Relaxed crystal structures

BaFe4O7 (P63/m), relaxed in r2SCAN+U:
{"group": "P6_3/m", "cell": {"a": 5.163, "c": 13.837}, "sites": [["Ba", "2c", "1/3", "2/3", 0.25], ["Fe", "4f", "1/3", "2/3", -0.0084], ["Fe", "4e", 0, 0, 0.1157], ["O", "2a", 0, 0, 0.25], ["O", "12i", 0.3463, -0.0093, 0.0818]]}

BaFe2O4 (C2), relaxed in r2SCAN+U:
{"group": "C2", "cell": {"a": 9.173, "b": 5.655, "c": 4.608, "beta": 111.04}, "sites": [["Ba", "2a", 0, 0.58, 0], ["Fe", "4c", 0.8639, 0.0553, 0.6033], ["O", "2a", 0, 0.1304, 0], ["O", "2b", 0, 0.854, 0.5], ["O", "4c", 0.7918, 0.3406, 0.3966]]}
